Relaxed structures from a DFT study of (benzene)(1,3-cyclohexadiene)ruthenium adsorbed on amorphous SiO2 with 4.1 F per nm²

They can include metastable forms and reference structures, such as a clean host or a free molecule. Learned potentials proposed many of the starting structures, and made any amorphous part.

A slab (C12F6H20O54RuSi29), relaxed in r2SCAN+rVV10 with the first 34 atoms held:
122
Lattice="12.0481 0 0 -0.1842 12.0409 0 0 0 31" pbc="T T F"
H 6.495 8.504 5
H 1.397 2.37 5.221
H 5.891 4.253 5.189
H 11.44 11.547 5.236
O 0.269 11.591 5.618
O 0.771 2.226 5.933
O 8.161 3.645 6.092
H 10.633 4.226 6.212
Si 6.606 3.958 6.436
Si 6.571 8.685 6.449
Si 0.771 0.764 6.654
O 7.192 10.182 6.744
H 2.94 4.14 6.884
Si 9.444 3.98 7.027
O 5.941 2.668 7.147
O 7.549 7.546 7.092
O 5.076 8.57 7.086
O 2.237 0.405 7.21
O 6.488 5.182 7.481
O 9.145 0.083 7.704
O 11.695 0.874 7.784
O 9.067 5.368 7.81
O 3.884 10.753 7.875
O 9.703 2.679 7.951
Si 7.654 6.183 7.968
Si 7.948 10.878 8
Si 3.326 0.06 8.346
Si 10.2 1.178 8.301
Si 4.285 9.267 8.312
O 8.806 9.659 8.647
O 2.967 8.441 8.835
O 6.863 11.426 9.101
O 5.329 9.28 9.562
O 2.308 11.819 9.685
Si 3.01 4.302 8.329
O 3.013 5.897 8.469
O 4.472 1.163 8.659
Si 5.359 2.516 8.662
O 4.378 3.746 8.988
O 1.794 3.608 9.145
O 7.304 6.461 9.517
Si 2.845 7.025 9.581
O 6.535 2.623 9.789
O 10.343 1.1 9.904
Si 9.187 9.478 10.22
O 1.401 6.797 10.291
O 10.668 10.019 10.488
O 11.734 3.283 10.554
O 4.125 7.038 10.59
Si 1.304 3.322 10.667
O 9.005 7.963 10.738
Si 7.105 11.493 10.707
O 9.046 3.18 10.77
Si 10.461 2.368 10.918
Si 4.967 8.4 10.922
Si 7.609 2.445 10.986
Si 7.658 7.086 10.954
Si 2.002 0.299 11.129
O 7.951 0.869 11.064
O 8.156 10.353 11.098
O 1.97 1.928 11.183
O 0.313 11.832 11.342
O 6.404 7.959 11.522
O 1.705 4.584 11.634
O 5.851 11.342 11.726
Si 1.176 6.121 11.756
Si 11.417 10.616 11.787
O 3.993 9.263 11.877
O 7.968 5.921 12.023
O 0.25 9.372 12.321
O 2.737 11.613 12.253
O 10.734 1.83 12.407
O 11.71 6.106 12.368
O 7.1 2.807 12.488
O 1.922 7.2 12.73
O 10.363 11.251 12.861
Si 3.352 10.287 12.959
H 3.864 4.195 13.144
Si 1.134 8.494 13.356
Si 5.91 11.357 13.366
Si 10.276 0.702 13.457
Si 8.52 5.699 13.509
F 9.175 4.267 13.6
H 3.91 1.668 13.712
Si 7.388 1.912 13.822
F 7.117 10.471 13.845
O 6.229 0.802 13.939
O 8.761 1.059 13.858
H 1.422 1.389 13.93
Si 11.27 6.529 13.89
O 9.673 6.762 13.895
O 2.269 9.508 13.892
O 4.544 10.746 13.938
C 3.935 3.822 14.177
C 3.367 2.421 14.276
C 1.956 2.208 14.402
H 5.001 3.791 14.416
O 0.045 7.844 14.379
F 7.35 5.794 14.539
H 2.692 5.561 14.614
F 11.142 0.817 14.763
F 11.6 5.361 14.884
F 7.31 2.847 15.074
C 3.21 4.756 15.154
C 1.317 3.056 15.349
H 0.278 2.929 15.621
H 3.928 5.25 15.814
C 2.214 3.974 15.987
H 2.928 10.947 16.165
H 5.25 0.164 16.275
Ru 2.838 1.939 16.319
H 1.811 4.512 16.842
C 3.012 11.81 16.811
C 4.413 0.48 16.882
H 0.927 11.784 17.424
C 2.064 0.25 17.516
C 4.544 1.635 17.699
H 5.477 2.18 17.736
C 2.19 1.372 18.377
C 3.419 2.067 18.446
H 1.33 1.743 18.918
H 3.487 2.972 19.037

A slab (C12F6H20O54RuSi29), relaxed in r2SCAN+rVV10 with the first 34 atoms held:
122
Lattice="12.0481 0 0 -0.1842 12.0409 0 0 0 31" pbc="T T F"
H 6.495 8.504 5
H 1.397 2.37 5.221
H 5.891 4.253 5.189
H 11.44 11.547 5.236
O 0.269 11.591 5.618
O 0.771 2.226 5.933
O 8.161 3.645 6.092
H 10.633 4.226 6.212
Si 6.606 3.958 6.436
Si 6.571 8.685 6.449
Si 0.771 0.764 6.654
O 7.192 10.182 6.744
H 2.94 4.14 6.884
Si 9.444 3.98 7.027
O 5.941 2.668 7.147
O 7.549 7.546 7.092
O 5.076 8.57 7.086
O 2.237 0.405 7.21
O 6.488 5.182 7.481
O 9.145 0.083 7.704
O 11.695 0.874 7.784
O 9.067 5.368 7.81
O 3.884 10.753 7.875
O 9.703 2.679 7.951
Si 7.654 6.183 7.968
Si 7.948 10.878 8
Si 3.326 0.06 8.346
Si 10.2 1.178 8.301
Si 4.285 9.267 8.312
O 8.806 9.659 8.647
O 2.967 8.441 8.835
O 6.863 11.426 9.101
O 5.329 9.28 9.562
O 2.308 11.819 9.685
Si 3.014 4.299 8.329
O 3.019 5.895 8.464
O 4.472 1.163 8.66
Si 5.36 2.515 8.662
O 4.381 3.745 8.989
O 1.801 3.599 9.148
O 7.305 6.461 9.517
Si 2.849 7.023 9.576
O 6.539 2.628 9.784
O 10.346 1.1 9.903
Si 9.185 9.479 10.221
O 1.403 6.785 10.277
O 10.667 10.019 10.485
O 11.742 3.275 10.562
O 4.125 7.038 10.59
Si 1.311 3.317 10.668
O 9.004 7.964 10.74
Si 7.106 11.496 10.707
O 9.051 3.183 10.765
Si 10.462 2.364 10.92
Si 4.968 8.401 10.924
Si 7.613 2.449 10.98
Si 7.658 7.084 10.956
Si 2.003 0.293 11.133
O 7.954 0.874 11.053
O 8.154 10.354 11.098
O 1.978 1.927 11.209
O 0.31 11.836 11.335
O 6.405 7.958 11.522
O 1.716 4.579 11.637
Si 1.177 6.118 11.745
O 5.852 11.354 11.728
Si 11.419 10.616 11.783
O 3.996 9.265 11.878
O 7.967 5.918 12.024
O 11.708 6.095 12.347
O 0.262 9.376 12.307
O 2.74 11.612 12.255
O 10.725 1.827 12.411
O 7.098 2.814 12.478
O 1.913 7.199 12.719
O 10.365 11.246 12.858
Si 3.353 10.283 12.966
Si 1.135 8.496 13.352
Si 5.901 11.376 13.369
Si 10.263 0.693 13.455
Si 8.533 5.684 13.503
F 9.196 4.253 13.574
H 3.276 2.041 13.677
O 8.733 1.032 13.826
Si 7.379 1.913 13.811
O 6.185 0.835 13.929
Si 11.279 6.523 13.871
O 9.684 6.746 13.891
O 2.27 9.503 13.89
F 7.122 10.514 13.855
O 4.545 10.748 13.94
H 1.122 3.306 13.972
H 3.802 6.177 13.993
O 0.029 7.85 14.357
C 2.775 2.04 14.638
H 5.234 4.273 14.587
F 7.384 5.774 14.552
F 11.108 0.82 14.77
C 1.57 2.779 14.804
F 11.643 5.346 14.848
C 4.152 6.142 15.027
F 7.334 2.85 15.062
H 5.003 6.835 15.09
C 4.62 4.737 15.354
H 2.092 6.679 15.462
H 4.29 0.821 15.589
C 3.359 1.352 15.725
C 3.039 6.559 15.994
C 0.974 2.829 16.088
H 0.081 3.421 16.236
Ru 3.081 3.517 16.243
H 3.259 7.533 16.456
C 4.95 4.412 16.71
C 2.78 1.46 17.014
H 5.803 3.81 17.002
C 2.842 5.499 17.059
C 1.561 2.163 17.186
C 3.972 4.844 17.651
H 1.989 5.666 17.713
H 3.254 0.98 17.861
H 1.115 2.248 18.168
H 4.037 4.584 18.701

A slab (C12F6H20O54RuSi29), relaxed in r2SCAN+rVV10 with the first 34 atoms held:
122
Lattice="12.0481 0 0 -0.1842 12.0409 0 0 0 31" pbc="T T F"
H 6.495 8.504 5
H 1.397 2.37 5.221
H 5.891 4.253 5.189
H 11.44 11.547 5.236
O 0.269 11.591 5.618
O 0.771 2.226 5.933
O 8.161 3.645 6.092
H 10.633 4.226 6.212
Si 6.606 3.958 6.436
Si 6.571 8.685 6.449
Si 0.771 0.764 6.654
O 7.192 10.182 6.744
H 2.94 4.14 6.884
Si 9.444 3.98 7.027
O 5.941 2.668 7.147
O 7.549 7.546 7.092
O 5.076 8.57 7.086
O 2.237 0.405 7.21
O 6.488 5.182 7.481
O 9.145 0.083 7.704
O 11.695 0.874 7.784
O 9.067 5.368 7.81
O 3.884 10.753 7.875
O 9.703 2.679 7.951
Si 7.654 6.183 7.968
Si 7.948 10.878 8
Si 3.326 0.06 8.346
Si 10.2 1.178 8.301
Si 4.285 9.267 8.312
O 8.806 9.659 8.647
O 2.967 8.441 8.835
O 6.863 11.426 9.101
O 5.329 9.28 9.562
O 2.308 11.819 9.685
Si 3.009 4.298 8.331
O 3.006 5.893 8.469
O 4.473 1.163 8.66
Si 5.36 2.517 8.662
O 4.379 3.747 8.988
O 1.798 3.596 9.15
O 7.301 6.465 9.515
Si 2.846 7.024 9.58
O 6.539 2.632 9.786
O 10.348 1.1 9.903
Si 9.189 9.479 10.219
O 1.405 6.794 10.295
O 10.674 10.015 10.48
O 11.743 3.274 10.575
O 4.128 7.034 10.587
Si 1.314 3.313 10.674
O 9.004 7.964 10.739
Si 7.107 11.495 10.708
O 9.054 3.18 10.773
Si 10.465 2.359 10.927
Si 4.967 8.4 10.921
Si 7.614 2.448 10.981
Si 7.656 7.088 10.952
Si 2.012 0.292 11.137
O 7.954 0.873 11.051
O 8.161 10.356 11.097
O 1.982 1.925 11.207
O 0.32 11.829 11.342
O 6.403 7.961 11.523
O 1.723 4.578 11.638
O 5.857 11.348 11.731
Si 1.182 6.112 11.757
Si 11.426 10.609 11.779
O 3.986 9.258 11.87
O 7.959 5.918 12.017
O 0.27 9.363 12.294
O 2.754 11.61 12.255
O 10.726 1.814 12.415
O 11.715 6.094 12.364
O 7.099 2.807 12.482
O 1.925 7.184 12.739
O 10.369 11.232 12.854
Si 3.361 10.28 12.965
Si 1.141 8.494 13.346
Si 5.91 11.368 13.373
Si 10.267 0.677 13.459
Si 8.529 5.708 13.497
F 9.192 4.28 13.588
O 8.736 1.021 13.826
Si 7.381 1.898 13.811
H 3.119 2.171 13.829
O 6.185 0.826 13.936
Si 11.267 6.541 13.876
O 9.673 6.784 13.866
O 2.277 9.496 13.888
F 7.14 10.515 13.852
O 4.565 10.713 13.936
H 0.886 3.353 13.999
H 3.586 5.945 14.078
O 0.042 7.854 14.364
F 7.373 5.804 14.542
H 5.311 4.255 14.637
F 11.108 0.785 14.776
C 2.577 2.117 14.773
C 1.343 2.843 14.84
F 11.582 5.381 14.883
H 2.181 0.009 14.977
F 7.334 2.845 15.058
C 3.694 5.603 15.099
C 4.68 4.648 15.421
H 3.767 0.512 15.536
C 2.716 0.804 15.518
H 1.988 6.726 15.857
Ru 2.756 3.815 16.096
C 2.786 6.034 16.099
C 0.81 2.95 16.155
H 11.981 3.547 16.367
C 4.839 4.176 16.753
C 2.168 0.934 16.942
H 5.603 3.45 16.989
H 1.385 0.186 17.131
C 1.613 2.325 17.162
C 2.945 5.591 17.437
H 2.958 0.744 17.674
C 3.962 4.66 17.753
H 1.344 2.552 18.192
H 2.253 5.917 18.203
H 4.034 4.272 18.761

A slab (C12F6H20O54RuSi29), relaxed in r2SCAN+rVV10 with the first 34 atoms held:
122
Lattice="12.0481 0 0 -0.1842 12.0409 0 0 0 31" pbc="T T F"
H 6.495 8.504 5
H 1.397 2.37 5.221
H 5.891 4.253 5.189
H 11.44 11.547 5.236
O 0.269 11.591 5.618
O 0.771 2.226 5.933
O 8.161 3.645 6.092
H 10.633 4.226 6.212
Si 6.606 3.958 6.436
Si 6.571 8.685 6.449
Si 0.771 0.764 6.654
O 7.192 10.182 6.744
H 2.94 4.14 6.884
Si 9.444 3.98 7.027
O 5.941 2.668 7.147
O 7.549 7.546 7.092
O 5.076 8.57 7.086
O 2.237 0.405 7.21
O 6.488 5.182 7.481
O 9.145 0.083 7.704
O 11.695 0.874 7.784
O 9.067 5.368 7.81
O 3.884 10.753 7.875
O 9.703 2.679 7.951
Si 7.654 6.183 7.968
Si 7.948 10.878 8
Si 3.326 0.06 8.346
Si 10.2 1.178 8.301
Si 4.285 9.267 8.312
O 8.806 9.659 8.647
O 2.967 8.441 8.835
O 6.863 11.426 9.101
O 5.329 9.28 9.562
O 2.308 11.819 9.685
Si 3.015 4.297 8.329
O 3.02 5.892 8.46
O 4.472 1.163 8.66
Si 5.361 2.515 8.661
O 4.383 3.746 8.989
O 1.807 3.591 9.151
O 7.31 6.456 9.519
Si 2.851 7.021 9.572
O 6.542 2.626 9.779
O 10.348 1.102 9.903
Si 9.184 9.48 10.222
O 1.405 6.78 10.272
O 10.664 10.022 10.494
O 11.745 3.276 10.564
O 4.129 7.035 10.584
Si 1.315 3.314 10.672
O 9.008 7.964 10.738
Si 7.104 11.496 10.708
O 9.051 3.183 10.767
Si 10.463 2.366 10.92
Si 4.972 8.396 10.922
Si 7.613 2.447 10.977
Si 7.665 7.081 10.957
Si 2.001 0.287 11.134
O 7.956 0.873 11.051
O 8.149 10.351 11.099
O 1.973 1.922 11.22
O 0.312 11.824 11.345
O 6.408 7.952 11.52
O 1.725 4.577 11.636
Si 1.186 6.116 11.741
O 5.851 11.359 11.731
Si 11.412 10.612 11.798
O 4.004 9.257 11.882
O 7.983 5.922 12.029
O 2.745 11.603 12.247
O 11.718 6.09 12.343
O 0.239 9.366 12.334
O 10.726 1.829 12.412
O 7.085 2.813 12.47
O 1.922 7.203 12.709
O 10.358 11.253 12.867
Si 3.355 10.275 12.964
Si 1.134 8.485 13.359
Si 5.896 11.381 13.373
Si 10.254 0.702 13.458
Si 8.544 5.674 13.509
F 9.188 4.234 13.571
O 8.722 1.043 13.822
Si 7.365 1.919 13.809
O 6.175 0.839 13.934
Si 11.303 6.489 13.878
O 9.709 6.713 13.914
O 2.268 9.502 13.887
F 7.118 10.521 13.858
O 4.541 10.749 13.942
H 3.373 1.402 13.995
H 1.267 2.734 14.105
H 2.866 5.305 14.148
H 5.193 4.417 14.426
O 0.052 7.814 14.373
F 7.39 5.772 14.552
F 11.096 0.841 14.773
F 11.681 5.292 14.825
C 2.918 1.616 14.953
C 1.726 2.371 15.018
F 7.317 2.865 15.052
C 3.284 5.303 15.152
C 4.598 4.745 15.27
H 3.312 7.406 15.63
C 2.877 6.474 16.022
H 1.792 6.595 15.976
H 4.517 0.709 16.11
C 3.576 1.241 16.151
Ru 3.224 3.433 16.217
C 1.131 2.692 16.273
H 0.217 3.267 16.31
C 5.01 4.523 16.615
H 5.937 4.014 16.849
C 2.997 1.567 17.403
C 1.772 2.282 17.458
C 3.319 6.234 17.471
C 4.029 4.9 17.588
H 3.978 7.041 17.817
H 2.453 6.237 18.139
H 3.509 1.306 18.32
H 1.36 2.566 18.417
H 4.221 4.574 18.609
